Relaxed structures from a DFT study of these cases:
- a single Cu adatom on bare GaN(10-10)
- a 2-atom Cu cluster on bare GaN(10-10)
- a 3-atom Cu cluster on bare GaN(10-10)
- a 4-atom Cu cluster on bare GaN(10-10)
- a 5-atom Cu cluster on bare GaN(10-10)
- a 6-atom Cu cluster on bare GaN(10-10)

They can include metastable forms and reference structures, such as a clean host or a free molecule. Learned potentials proposed many of the starting structures, and made any amorphous part.

A slab (Cu3Ga48N48, net moment 0.5 μB), relaxed in rev-vdW-DF2 with the first 48 atoms held:
99
Lattice="10.8451 0 0 -4.9375 9.0948 0 0 0 27.6" pbc="T T F"
N 8.517 0.959 2
N 0.464 2.475 2
N 3.256 3.991 2
N 6.048 5.507 2
N -2.005 7.022 2
N 0.787 8.538 2
Ga 1.319 0.9 2.248
Ga 4.111 2.416 2.248
Ga 6.903 3.932 2.248
Ga -1.15 5.448 2.248
Ga 1.642 6.964 2.248
Ga 4.434 8.479 2.248
Ga 6.825 0.746 2.797
Ga -1.228 2.262 2.797
Ga 1.564 3.778 2.797
Ga 4.356 5.293 2.797
Ga -3.697 6.809 2.797
Ga -0.904 8.325 2.797
N 3.105 0.939 2.882
N 5.898 2.455 2.882
N -2.156 3.97 2.882
N 0.637 5.486 2.882
N 3.429 7.002 2.882
N -4.624 8.518 2.882
N 7.118 0.207 4.729
N -0.935 1.723 4.729
N 1.857 3.238 4.729
N 4.649 4.754 4.729
N -3.404 6.27 4.729
N -0.612 7.786 4.729
Ga -0.011 0.02 4.779
Ga 2.781 1.536 4.779
Ga 5.573 3.052 4.779
Ga -2.48 4.567 4.779
Ga 0.312 6.083 4.779
Ga 3.105 7.599 4.779
N 1.699 0.199 5.649
Ga 8.215 1.514 5.622
N 4.491 1.715 5.649
Ga 0.162 3.03 5.622
N 7.284 3.231 5.649
Ga 2.955 4.546 5.622
N -0.77 4.747 5.649
Ga 5.747 6.062 5.622
N 2.023 6.263 5.649
Ga -2.306 7.578 5.622
N 4.815 7.778 5.649
Ga 0.486 9.093 5.622
Ga 1.398 0.758 7.528
N 8.52 0.959 7.504
Ga 4.186 2.268 7.528
N 0.468 2.479 7.506
Ga 6.983 3.789 7.527
N 3.254 3.988 7.497
Ga -1.067 5.299 7.529
N 6.043 5.507 7.503
Ga 1.717 6.815 7.52
N -2.005 7.02 7.505
Ga 4.516 8.336 7.519
N 0.788 8.536 7.503
Ga 6.808 0.78 8.386
Ga -1.238 2.295 8.394
N 5.882 2.483 8.445
Ga 1.566 3.803 8.423
Ga 4.337 5.299 8.411
Ga 7.132 6.828 8.396
N 3.418 7.023 8.445
Ga -0.923 8.354 8.395
N 3.086 0.965 8.456
N -2.169 4.001 8.455
N 0.63 5.515 8.46
N 6.201 8.54 8.462
N 7.139 0.181 10.304
N -0.922 1.699 10.317
N 1.875 3.22 10.317
N 4.644 4.725 10.296
N -3.387 6.247 10.315
Ga 3.109 7.56 10.316
N -0.599 7.755 10.312
Ga 0.04 0.014 10.372
Ga 2.796 1.505 10.403
Ga 5.587 3.019 10.384
Ga -2.453 4.531 10.398
Ga 0.309 6.03 10.375
Ga 5.349 0.135 10.978
Ga 8.134 1.666 10.977
Ga 0.101 3.167 11
Ga 5.701 6.114 11.024
Ga -2.378 7.716 10.994
N 4.49 1.722 11.225
N 7.27 3.25 11.23
Ga 2.945 4.552 11.247
N 2.013 6.269 11.208
N 4.824 7.78 11.207
N 1.695 0.209 11.258
N -0.774 4.753 11.252
Cu 4.53 7.459 13.038
Cu 2.48 6.221 13.053
Cu 3.616 6.709 15.028

A slab (Cu4Ga48N48), relaxed in r2SCAN+rVV10 with the first 48 atoms held:
100
Lattice="10.8451 0 0 -4.9375 9.0948 0 0 0 27.6" pbc="T T F"
N 8.517 0.959 2
N 0.464 2.475 2
N 3.256 3.991 2
N 6.048 5.507 2
N -2.005 7.022 2
N 0.787 8.538 2
Ga 1.319 0.9 2.248
Ga 4.111 2.416 2.248
Ga 6.903 3.932 2.248
Ga -1.15 5.448 2.248
Ga 1.642 6.964 2.248
Ga 4.434 8.479 2.248
Ga 6.825 0.746 2.797
Ga -1.228 2.262 2.797
Ga 1.564 3.778 2.797
Ga 4.356 5.293 2.797
Ga -3.697 6.809 2.797
Ga -0.904 8.325 2.797
N 3.105 0.939 2.882
N 5.898 2.455 2.882
N -2.156 3.97 2.882
N 0.637 5.486 2.882
N 3.429 7.002 2.882
N -4.624 8.518 2.882
N 7.118 0.207 4.729
N -0.935 1.723 4.729
N 1.857 3.238 4.729
N 4.649 4.754 4.729
N -3.404 6.27 4.729
N -0.612 7.786 4.729
Ga -0.011 0.02 4.779
Ga 2.781 1.536 4.779
Ga 5.573 3.052 4.779
Ga -2.48 4.567 4.779
Ga 0.312 6.083 4.779
Ga 3.105 7.599 4.779
N 1.699 0.199 5.649
Ga 8.215 1.514 5.622
N 4.491 1.715 5.649
Ga 0.162 3.03 5.622
N 7.284 3.231 5.649
Ga 2.955 4.546 5.622
N -0.77 4.747 5.649
Ga 5.747 6.062 5.622
N 2.023 6.263 5.649
Ga -2.306 7.578 5.622
N 4.815 7.778 5.649
Ga 0.486 9.093 5.622
Ga 1.392 0.769 7.498
N 8.518 0.954 7.469
Ga 4.187 2.281 7.501
N 0.471 2.484 7.466
Ga 6.978 3.797 7.51
N 3.264 3.992 7.463
Ga -1.072 5.305 7.506
N 6.038 5.505 7.493
Ga 1.72 6.815 7.516
N -2.008 7.018 7.481
Ga 4.512 8.328 7.511
N 0.785 8.534 7.487
Ga 6.818 0.769 8.349
Ga -1.24 2.302 8.328
N 3.099 0.945 8.405
N 5.883 2.472 8.407
Ga 1.562 3.835 8.359
N -2.171 4.008 8.418
Ga 4.315 5.31 8.4
N 0.603 5.523 8.417
Ga 7.133 6.828 8.357
N 3.413 7.028 8.405
Ga -0.917 8.333 8.355
N -4.62 8.542 8.408
N 1.909 3.251 10.147
N 7.15 0.17 10.247
N 9.906 1.679 10.163
Ga 2.798 1.554 10.255
Ga 5.616 3.061 10.302
Ga -2.444 4.538 10.348
N 4.64 4.731 10.261
N -3.379 6.272 10.283
Ga 3.118 7.515 10.346
N -0.626 7.749 10.279
Ga 5.871 9.073 10.3
Ga 0.352 6.004 10.361
Ga 5.394 0.071 10.893
Ga 8.159 1.656 10.868
Ga 0.195 3.032 10.933
Ga 5.657 6.182 10.89
Ga -2.402 7.754 10.933
N 4.53 1.673 11.129
N 7.293 3.228 11.147
N 2.02 6.242 11.138
N 4.82 7.772 11.141
N 1.665 0.281 11.233
N -0.763 4.696 11.205
Ga 2.908 4.589 11.32
Cu 3.878 2.747 12.565
Cu 1.107 1.58 12.654
Cu -0.32 3.816 12.991
Cu 1.961 3.63 13.406

A slab (Cu4Ga48N48), relaxed in r2SCAN+rVV10 with the first 48 atoms held:
100
Lattice="10.8451 0 0 -4.9375 9.0948 0 0 0 27.6" pbc="T T F"
N 8.517 0.959 2
N 0.464 2.475 2
N 3.256 3.991 2
N 6.048 5.507 2
N -2.005 7.022 2
N 0.787 8.538 2
Ga 1.319 0.9 2.248
Ga 4.111 2.416 2.248
Ga 6.903 3.932 2.248
Ga -1.15 5.448 2.248
Ga 1.642 6.964 2.248
Ga 4.434 8.479 2.248
Ga 6.825 0.746 2.797
Ga -1.228 2.262 2.797
Ga 1.564 3.778 2.797
Ga 4.356 5.293 2.797
Ga -3.697 6.809 2.797
Ga -0.904 8.325 2.797
N 3.105 0.939 2.882
N 5.898 2.455 2.882
N -2.156 3.97 2.882
N 0.637 5.486 2.882
N 3.429 7.002 2.882
N -4.624 8.518 2.882
N 7.118 0.207 4.729
N -0.935 1.723 4.729
N 1.857 3.238 4.729
N 4.649 4.754 4.729
N -3.404 6.27 4.729
N -0.612 7.786 4.729
Ga -0.011 0.02 4.779
Ga 2.781 1.536 4.779
Ga 5.573 3.052 4.779
Ga -2.48 4.567 4.779
Ga 0.312 6.083 4.779
Ga 3.105 7.599 4.779
N 1.699 0.199 5.649
Ga 8.215 1.514 5.622
N 4.491 1.715 5.649
Ga 0.162 3.03 5.622
N 7.284 3.231 5.649
Ga 2.955 4.546 5.622
N -0.77 4.747 5.649
Ga 5.747 6.062 5.622
N 2.023 6.263 5.649
Ga -2.306 7.578 5.622
N 4.815 7.778 5.649
Ga 0.486 9.093 5.622
Ga 1.389 0.768 7.498
N 8.511 0.952 7.462
Ga 4.194 2.268 7.511
N 0.452 2.474 7.466
Ga 6.984 3.784 7.516
N 3.26 3.986 7.468
Ga -1.071 5.305 7.506
N 6.053 5.505 7.486
Ga 1.715 6.828 7.51
N -1.998 7.023 7.481
Ga 4.506 8.341 7.5
N 0.794 8.546 7.493
Ga 1.537 3.81 8.326
Ga 4.342 5.311 8.347
Ga 6.834 0.79 8.399
N 3.082 0.947 8.411
Ga 9.57 2.295 8.357
N 5.883 2.481 8.405
N -2.168 4.019 8.416
N 0.614 5.52 8.418
Ga -3.695 6.823 8.353
N 3.423 7.022 8.405
Ga -0.912 8.348 8.356
N -4.625 8.525 8.402
N 9.873 1.688 10.148
Ga 10.81 0.017 10.249
N 1.898 3.221 10.162
N 4.664 4.707 10.246
N 7.139 0.198 10.258
Ga 2.83 1.537 10.301
Ga 5.638 2.994 10.347
Ga 0.314 6.039 10.348
N -3.364 6.262 10.279
Ga 3.073 7.568 10.299
N -0.631 7.766 10.283
Ga -2.437 4.489 10.359
Ga 5.37 0.139 10.889
Ga 0.147 3.01 10.926
Ga 2.868 4.676 10.865
Ga 5.702 6.128 10.888
Ga -2.405 7.759 10.932
N 4.494 1.708 11.141
N 2.017 6.255 11.145
N 4.828 7.725 11.124
N 1.644 0.277 11.233
N 7.3 3.225 11.151
N -0.734 4.715 11.205
Ga 8.203 1.577 11.312
Cu 4.297 8.859 12.562
Cu 0.822 1.437 12.656
Cu -0.254 3.854 12.988
Cu 9.483 1.856 13.421

A slab (Cu4Ga48N48), relaxed in r2SCAN+rVV10 with the first 48 atoms held:
100
Lattice="10.8451 0 0 -4.9375 9.0948 0 0 0 27.6" pbc="T T F"
N 8.517 0.959 2
N 0.464 2.475 2
N 3.256 3.991 2
N 6.048 5.507 2
N -2.005 7.022 2
N 0.787 8.538 2
Ga 1.319 0.9 2.248
Ga 4.111 2.416 2.248
Ga 6.903 3.932 2.248
Ga -1.15 5.448 2.248
Ga 1.642 6.964 2.248
Ga 4.434 8.479 2.248
Ga 6.825 0.746 2.797
Ga -1.228 2.262 2.797
Ga 1.564 3.778 2.797
Ga 4.356 5.293 2.797
Ga -3.697 6.809 2.797
Ga -0.904 8.325 2.797
N 3.105 0.939 2.882
N 5.898 2.455 2.882
N -2.156 3.97 2.882
N 0.637 5.486 2.882
N 3.429 7.002 2.882
N -4.624 8.518 2.882
N 7.118 0.207 4.729
N -0.935 1.723 4.729
N 1.857 3.238 4.729
N 4.649 4.754 4.729
N -3.404 6.27 4.729
N -0.612 7.786 4.729
Ga -0.011 0.02 4.779
Ga 2.781 1.536 4.779
Ga 5.573 3.052 4.779
Ga -2.48 4.567 4.779
Ga 0.312 6.083 4.779
Ga 3.105 7.599 4.779
N 1.699 0.199 5.649
Ga 8.215 1.514 5.622
N 4.491 1.715 5.649
Ga 0.162 3.03 5.622
N 7.284 3.231 5.649
Ga 2.955 4.546 5.622
N -0.77 4.747 5.649
Ga 5.747 6.062 5.622
N 2.023 6.263 5.649
Ga -2.306 7.578 5.622
N 4.815 7.778 5.649
Ga 0.486 9.093 5.622
Ga 1.396 0.752 7.511
N 8.522 0.957 7.48
Ga 4.186 2.278 7.504
N 0.469 2.477 7.486
Ga 6.981 3.8 7.499
N 3.259 3.994 7.473
Ga -1.078 5.308 7.511
N 6.053 5.508 7.469
Ga 1.715 6.82 7.5
N -2.018 7.016 7.49
Ga 4.52 8.335 7.503
N 0.782 8.534 7.482
Ga 6.812 0.771 8.338
Ga -0.933 8.352 8.349
N 3.094 0.968 8.403
Ga -1.239 2.288 8.353
N 5.898 2.476 8.391
Ga 1.563 3.808 8.358
N 8.672 3.989 8.417
Ga 4.355 5.333 8.363
N 0.626 5.511 8.415
Ga 7.105 6.827 8.401
N 3.406 7.029 8.384
N 6.204 8.546 8.404
N 7.134 0.175 10.24
N 4.672 4.745 10.179
Ga 2.793 1.496 10.335
N -0.914 1.691 10.255
Ga 5.561 3.034 10.272
N 1.875 3.216 10.259
Ga -2.456 4.572 10.319
Ga 0.307 6.043 10.318
N 7.425 6.246 10.265
Ga 3.182 7.572 10.277
N -0.597 7.757 10.255
Ga 5.914 9.043 10.343
Ga 5.344 0.144 10.868
Ga 8.163 1.612 10.898
Ga 0.093 3.166 10.886
Ga 2.961 4.621 10.941
Ga -2.399 7.703 10.885
N 1.702 0.197 11.134
N 4.5 1.726 11.12
N 2.031 6.267 11.107
N 4.814 7.764 11.134
N 7.294 3.209 11.164
N -0.768 4.741 11.151
Ga 5.69 6.106 11.288
Cu 6.515 4.263 12.569
Cu 2.517 6.088 12.908
Cu 4.799 5.52 13.488
Cu 3.105 5.74 15.062

A slab (Cu4Ga48N48), relaxed in r2SCAN+rVV10 with the first 48 atoms held:
100
Lattice="10.8451 0 0 -4.9375 9.0948 0 0 0 27.6" pbc="T T F"
N 8.517 0.959 2
N 0.464 2.475 2
N 3.256 3.991 2
N 6.048 5.507 2
N -2.005 7.022 2
N 0.787 8.538 2
Ga 1.319 0.9 2.248
Ga 4.111 2.416 2.248
Ga 6.903 3.932 2.248
Ga -1.15 5.448 2.248
Ga 1.642 6.964 2.248
Ga 4.434 8.479 2.248
Ga 6.825 0.746 2.797
Ga -1.228 2.262 2.797
Ga 1.564 3.778 2.797
Ga 4.356 5.293 2.797
Ga -3.697 6.809 2.797
Ga -0.904 8.325 2.797
N 3.105 0.939 2.882
N 5.898 2.455 2.882
N -2.156 3.97 2.882
N 0.637 5.486 2.882
N 3.429 7.002 2.882
N -4.624 8.518 2.882
N 7.118 0.207 4.729
N -0.935 1.723 4.729
N 1.857 3.238 4.729
N 4.649 4.754 4.729
N -3.404 6.27 4.729
N -0.612 7.786 4.729
Ga -0.011 0.02 4.779
Ga 2.781 1.536 4.779
Ga 5.573 3.052 4.779
Ga -2.48 4.567 4.779
Ga 0.312 6.083 4.779
Ga 3.105 7.599 4.779
N 1.699 0.199 5.649
Ga 8.215 1.514 5.622
N 4.491 1.715 5.649
Ga 0.162 3.03 5.622
N 7.284 3.231 5.649
Ga 2.955 4.546 5.622
N -0.77 4.747 5.649
Ga 5.747 6.062 5.622
N 2.023 6.263 5.649
Ga -2.306 7.578 5.622
N 4.815 7.778 5.649
Ga 0.486 9.093 5.622
Ga 1.396 0.759 7.497
N 8.516 0.957 7.485
Ga 4.194 2.273 7.505
N 0.464 2.475 7.48
Ga 6.978 3.794 7.509
N 3.258 3.99 7.485
Ga -1.077 5.313 7.5
N 6.055 5.513 7.485
Ga 1.717 6.825 7.509
N -2.005 7.022 7.471
Ga 4.509 8.332 7.505
N 0.777 8.536 7.485
Ga 6.803 0.77 8.356
N 3.088 0.964 8.387
Ga -1.243 2.293 8.351
N 5.886 2.481 8.406
Ga 1.547 3.808 8.351
N -2.161 3.999 8.406
Ga 4.348 5.325 8.356
N 0.615 5.506 8.406
Ga -3.691 6.848 8.384
N 3.412 7.026 8.406
Ga -0.939 8.341 8.384
N -4.637 8.546 8.387
N 9.923 1.691 10.245
N 1.877 3.211 10.245
N -3.377 6.267 10.236
N -0.625 7.761 10.237
N 7.132 0.175 10.26
Ga 2.825 1.499 10.281
Ga 5.592 3.013 10.343
Ga 8.355 4.54 10.304
N 4.67 4.726 10.26
Ga 0.342 6.078 10.303
Ga 3.125 7.561 10.343
Ga 5.903 9.058 10.281
Ga 5.336 0.114 10.887
Ga 8.137 1.651 10.886
Ga 0.124 3.103 10.946
Ga 2.886 4.686 10.885
Ga 5.698 6.2 10.888
N 1.702 0.192 11.066
N 4.491 1.703 11.128
N 7.29 3.232 11.138
N 2.018 6.255 11.139
N 4.822 7.773 11.128
N -0.751 4.714 11.165
Ga -2.309 7.584 11.287
Cu -1.355 5.824 12.611
Cu 1.555 0.46 12.905
Cu -2.329 7.61 13.724
Cu 1.704 0.168 15.144

A slab (Cu4Ga48N48), relaxed in PBEsol with the first 48 atoms held:
100
Lattice="10.8451 0 0 -4.9375 9.0948 0 0 0 27.6" pbc="T T F"
N 8.517 0.959 2
N 0.464 2.475 2
N 3.256 3.991 2
N 6.048 5.507 2
N -2.005 7.022 2
N 0.787 8.538 2
Ga 1.319 0.9 2.248
Ga 4.111 2.416 2.248
Ga 6.903 3.932 2.248
Ga -1.15 5.448 2.248
Ga 1.642 6.964 2.248
Ga 4.434 8.479 2.248
Ga 6.825 0.746 2.797
Ga -1.228 2.262 2.797
Ga 1.564 3.778 2.797
Ga 4.356 5.293 2.797
Ga -3.697 6.809 2.797
Ga -0.904 8.325 2.797
N 3.105 0.939 2.882
N 5.898 2.455 2.882
N -2.156 3.97 2.882
N 0.637 5.486 2.882
N 3.429 7.002 2.882
N -4.624 8.518 2.882
N 7.118 0.207 4.729
N -0.935 1.723 4.729
N 1.857 3.238 4.729
N 4.649 4.754 4.729
N -3.404 6.27 4.729
N -0.612 7.786 4.729
Ga -0.011 0.02 4.779
Ga 2.781 1.536 4.779
Ga 5.573 3.052 4.779
Ga -2.48 4.567 4.779
Ga 0.312 6.083 4.779
Ga 3.105 7.599 4.779
N 1.699 0.199 5.649
Ga 8.215 1.514 5.622
N 4.491 1.715 5.649
Ga 0.162 3.03 5.622
N 7.284 3.231 5.649
Ga 2.955 4.546 5.622
N -0.77 4.747 5.649
Ga 5.747 6.062 5.622
N 2.023 6.263 5.649
Ga -2.306 7.578 5.622
N 4.815 7.778 5.649
Ga 0.486 9.093 5.622
Ga 1.39 0.767 7.504
N 8.511 0.952 7.464
Ga 4.194 2.267 7.516
N 0.451 2.473 7.469
Ga 6.985 3.784 7.521
N 3.261 3.986 7.47
Ga -1.071 5.305 7.51
N 6.053 5.505 7.49
Ga 1.715 6.827 7.516
N -1.998 7.022 7.484
Ga 4.507 8.34 7.505
N 0.794 8.546 7.496
Ga 1.538 3.81 8.332
Ga 6.835 0.788 8.409
N 3.081 0.947 8.42
Ga 9.57 2.295 8.364
N 5.884 2.481 8.414
N -2.167 4.02 8.427
Ga 4.342 5.311 8.356
N 0.613 5.52 8.428
Ga -3.694 6.822 8.363
N 3.423 7.024 8.416
Ga -0.912 8.347 8.366
N -4.625 8.525 8.414
N 9.867 1.687 10.157
N 1.899 3.22 10.169
Ga 10.809 0.017 10.266
N 7.144 0.202 10.272
Ga 2.832 1.537 10.315
N 4.664 4.702 10.255
N -3.359 6.26 10.29
Ga 3.074 7.569 10.315
N -0.631 7.765 10.294
Ga 5.639 2.992 10.356
Ga -2.434 4.487 10.374
Ga 0.313 6.036 10.361
Ga 5.37 0.142 10.894
Ga 0.149 3.006 10.932
Ga 2.865 4.681 10.871
Ga 5.704 6.123 10.898
Ga -2.408 7.764 10.945
N 4.829 7.72 11.145
N 4.494 1.711 11.162
N 7.296 3.23 11.172
N -0.733 4.714 11.233
N 2.014 6.26 11.166
N 1.642 0.284 11.259
Ga 8.206 1.581 11.332
Cu 4.32 8.862 12.563
Cu 0.807 1.425 12.659
Cu -0.26 3.844 12.996
Cu 9.48 1.852 13.441

A slab (Cu4Ga48N48), relaxed in rev-vdW-DF2 with the first 48 atoms held:
100
Lattice="10.8451 0 0 -4.9375 9.0948 0 0 0 27.6" pbc="T T F"
N 8.517 0.959 2
N 0.464 2.475 2
N 3.256 3.991 2
N 6.048 5.507 2
N -2.005 7.022 2
N 0.787 8.538 2
Ga 1.319 0.9 2.248
Ga 4.111 2.416 2.248
Ga 6.903 3.932 2.248
Ga -1.15 5.448 2.248
Ga 1.642 6.964 2.248
Ga 4.434 8.479 2.248
Ga 6.825 0.746 2.797
Ga -1.228 2.262 2.797
Ga 1.564 3.778 2.797
Ga 4.356 5.293 2.797
Ga -3.697 6.809 2.797
Ga -0.904 8.325 2.797
N 3.105 0.939 2.882
N 5.898 2.455 2.882
N -2.156 3.97 2.882
N 0.637 5.486 2.882
N 3.429 7.002 2.882
N -4.624 8.518 2.882
N 7.118 0.207 4.729
N -0.935 1.723 4.729
N 1.857 3.238 4.729
N 4.649 4.754 4.729
N -3.404 6.27 4.729
N -0.612 7.786 4.729
Ga -0.011 0.02 4.779
Ga 2.781 1.536 4.779
Ga 5.573 3.052 4.779
Ga -2.48 4.567 4.779
Ga 0.312 6.083 4.779
Ga 3.105 7.599 4.779
N 1.699 0.199 5.649
Ga 8.215 1.514 5.622
N 4.491 1.715 5.649
Ga 0.162 3.03 5.622
N 7.284 3.231 5.649
Ga 2.955 4.546 5.622
N -0.77 4.747 5.649
Ga 5.747 6.062 5.622
N 2.023 6.263 5.649
Ga -2.306 7.578 5.622
N 4.815 7.778 5.649
Ga 0.486 9.093 5.622
Ga 1.391 0.764 7.521
N 8.512 0.954 7.482
Ga 4.196 2.265 7.533
N 0.45 2.474 7.486
Ga 6.987 3.781 7.539
N 3.259 3.987 7.485
Ga -1.069 5.3 7.529
N 6.053 5.505 7.503
Ga 1.717 6.824 7.533
N -1.999 7.023 7.498
Ga 4.508 8.338 7.523
N 0.795 8.547 7.511
Ga 6.836 0.783 8.442
Ga 9.574 2.288 8.406
Ga 1.541 3.805 8.368
Ga 4.344 5.307 8.389
Ga -3.693 6.819 8.396
Ga -0.91 8.343 8.398
N -4.626 8.526 8.45
N 3.082 0.948 8.455
N 5.883 2.481 8.451
N -2.168 4.017 8.463
N 0.615 5.52 8.463
N 3.423 7.024 8.451
N 9.866 1.688 10.219
N 1.895 3.22 10.22
Ga 10.811 0.012 10.316
N 7.146 0.205 10.321
N 4.662 4.705 10.299
N -3.361 6.261 10.334
N -0.628 7.767 10.338
Ga 2.833 1.532 10.361
Ga 5.638 2.992 10.407
Ga -2.436 4.487 10.422
Ga 0.316 6.036 10.409
Ga 3.077 7.566 10.362
Ga 5.375 0.137 10.981
Ga 0.15 3.007 11.016
Ga 2.869 4.672 10.959
Ga 5.708 6.115 10.987
Ga -2.399 7.751 11.03
N 4.49 1.715 11.237
N 7.29 3.24 11.247
N 2.014 6.263 11.24
N 4.828 7.725 11.217
N 1.642 0.281 11.325
N -0.736 4.721 11.293
Ga 8.203 1.58 11.413
Cu 4.294 8.837 12.686
Cu 0.848 1.438 12.778
Cu -0.246 3.88 13.105
Cu 9.478 1.856 13.561

A slab (Cu4Ga48N48), relaxed in PBEsol with the first 48 atoms held:
100
Lattice="10.8451 0 0 -4.9375 9.0948 0 0 0 27.6" pbc="T T F"
N 8.517 0.959 2
N 0.464 2.475 2
N 3.256 3.991 2
N 6.048 5.507 2
N -2.005 7.022 2
N 0.787 8.538 2
Ga 1.319 0.9 2.248
Ga 4.111 2.416 2.248
Ga 6.903 3.932 2.248
Ga -1.15 5.448 2.248
Ga 1.642 6.964 2.248
Ga 4.434 8.479 2.248
Ga 6.825 0.746 2.797
Ga -1.228 2.262 2.797
Ga 1.564 3.778 2.797
Ga 4.356 5.293 2.797
Ga -3.697 6.809 2.797
Ga -0.904 8.325 2.797
N 3.105 0.939 2.882
N 5.898 2.455 2.882
N -2.156 3.97 2.882
N 0.637 5.486 2.882
N 3.429 7.002 2.882
N -4.624 8.518 2.882
N 7.118 0.207 4.729
N -0.935 1.723 4.729
N 1.857 3.238 4.729
N 4.649 4.754 4.729
N -3.404 6.27 4.729
N -0.612 7.786 4.729
Ga -0.011 0.02 4.779
Ga 2.781 1.536 4.779
Ga 5.573 3.052 4.779
Ga -2.48 4.567 4.779
Ga 0.312 6.083 4.779
Ga 3.105 7.599 4.779
N 1.699 0.199 5.649
Ga 8.215 1.514 5.622
N 4.491 1.715 5.649
Ga 0.162 3.03 5.622
N 7.284 3.231 5.649
Ga 2.955 4.546 5.622
N -0.77 4.747 5.649
Ga 5.747 6.062 5.622
N 2.023 6.263 5.649
Ga -2.306 7.578 5.622
N 4.815 7.778 5.649
Ga 0.486 9.093 5.622
Ga 1.396 0.752 7.515
N 8.522 0.957 7.483
Ga 4.186 2.278 7.508
N 0.469 2.478 7.49
Ga 6.982 3.8 7.504
N 3.26 3.994 7.476
Ga -1.077 5.307 7.517
N 6.053 5.509 7.472
Ga 1.715 6.82 7.504
N -2.019 7.016 7.494
Ga 4.519 8.335 7.508
N 0.781 8.534 7.485
Ga 6.812 0.771 8.347
N 3.094 0.969 8.411
Ga -1.239 2.288 8.362
N 5.898 2.478 8.4
Ga 1.565 3.808 8.367
N 8.671 3.99 8.428
Ga 4.354 5.332 8.369
N 0.627 5.512 8.426
Ga 7.106 6.826 8.411
N 3.405 7.029 8.394
Ga -0.933 8.351 8.358
N 6.203 8.546 8.412
N 7.135 0.172 10.249
N 4.675 4.748 10.188
Ga 2.794 1.496 10.344
N -0.912 1.69 10.264
Ga 5.561 3.033 10.285
N 1.878 3.217 10.271
Ga -2.456 4.572 10.334
Ga 0.308 6.041 10.332
N 7.42 6.245 10.281
Ga 3.183 7.57 10.29
N -0.597 7.756 10.265
Ga 5.917 9.042 10.353
Ga 5.341 0.149 10.871
Ga 8.165 1.61 10.91
Ga 0.091 3.172 10.891
Ga -2.401 7.707 10.89
Ga 2.964 4.624 10.955
N 4.496 1.729 11.141
N 2.029 6.271 11.136
N 1.701 0.201 11.155
N 7.294 3.209 11.188
N -0.77 4.746 11.174
N 4.812 7.772 11.156
Ga 5.683 6.108 11.303
Cu 6.501 4.249 12.569
Cu 2.522 6.092 12.925
Cu 4.795 5.502 13.5
Cu 3.116 5.761 15.082

A slab (Cu4Ga48N48), relaxed in rev-vdW-DF2 with the first 48 atoms held:
100
Lattice="10.8451 0 0 -4.9375 9.0948 0 0 0 27.6" pbc="T T F"
N 8.517 0.959 2
N 0.464 2.475 2
N 3.256 3.991 2
N 6.048 5.507 2
N -2.005 7.022 2
N 0.787 8.538 2
Ga 1.319 0.9 2.248
Ga 4.111 2.416 2.248
Ga 6.903 3.932 2.248
Ga -1.15 5.448 2.248
Ga 1.642 6.964 2.248
Ga 4.434 8.479 2.248
Ga 6.825 0.746 2.797
Ga -1.228 2.262 2.797
Ga 1.564 3.778 2.797
Ga 4.356 5.293 2.797
Ga -3.697 6.809 2.797
Ga -0.904 8.325 2.797
N 3.105 0.939 2.882
N 5.898 2.455 2.882
N -2.156 3.97 2.882
N 0.637 5.486 2.882
N 3.429 7.002 2.882
N -4.624 8.518 2.882
N 7.118 0.207 4.729
N -0.935 1.723 4.729
N 1.857 3.238 4.729
N 4.649 4.754 4.729
N -3.404 6.27 4.729
N -0.612 7.786 4.729
Ga -0.011 0.02 4.779
Ga 2.781 1.536 4.779
Ga 5.573 3.052 4.779
Ga -2.48 4.567 4.779
Ga 0.312 6.083 4.779
Ga 3.105 7.599 4.779
N 1.699 0.199 5.649
Ga 8.215 1.514 5.622
N 4.491 1.715 5.649
Ga 0.162 3.03 5.622
N 7.284 3.231 5.649
Ga 2.955 4.546 5.622
N -0.77 4.747 5.649
Ga 5.747 6.062 5.622
N 2.023 6.263 5.649
Ga -2.306 7.578 5.622
N 4.815 7.778 5.649
Ga 0.486 9.093 5.622
Ga 1.398 0.748 7.534
N 8.522 0.958 7.497
Ga 4.188 2.274 7.527
N 0.468 2.477 7.504
Ga 6.984 3.797 7.522
N 3.26 3.995 7.492
Ga -1.076 5.304 7.535
N 6.053 5.509 7.488
Ga 1.717 6.816 7.523
N -2.019 7.016 7.509
Ga 4.522 8.332 7.526
N 0.781 8.534 7.499
Ga 6.814 0.767 8.38
N 3.094 0.968 8.45
Ga -1.237 2.283 8.396
N 5.898 2.478 8.436
Ga 1.565 3.802 8.399
Ga 4.358 5.326 8.406
Ga 7.11 6.822 8.446
N 3.406 7.028 8.43
Ga -0.93 8.347 8.392
N 8.672 3.991 8.465
N 0.627 5.511 8.462
N 6.204 8.546 8.45
N 4.68 4.753 10.244
N 7.132 0.172 10.294
N -0.912 1.691 10.309
Ga 5.568 3.03 10.334
N 1.875 3.215 10.316
N 7.416 6.243 10.331
Ga 3.183 7.566 10.339
N -0.598 7.757 10.312
Ga 2.796 1.492 10.399
Ga -2.455 4.566 10.384
Ga 0.31 6.039 10.381
Ga 5.917 9.041 10.405
Ga 5.345 0.142 10.961
Ga 8.172 1.595 10.999
Ga 0.094 3.163 10.981
Ga 2.966 4.615 11.025
Ga -2.397 7.697 10.98
N 1.7 0.202 11.232
N 4.497 1.735 11.217
N 2.031 6.268 11.203
N 4.805 7.782 11.232
N 7.294 3.208 11.259
N -0.773 4.75 11.251
Ga 5.685 6.109 11.386
Cu 6.52 4.245 12.69
Cu 2.475 6.091 13.027
Cu 4.792 5.522 13.619
Cu 3.065 5.756 15.212
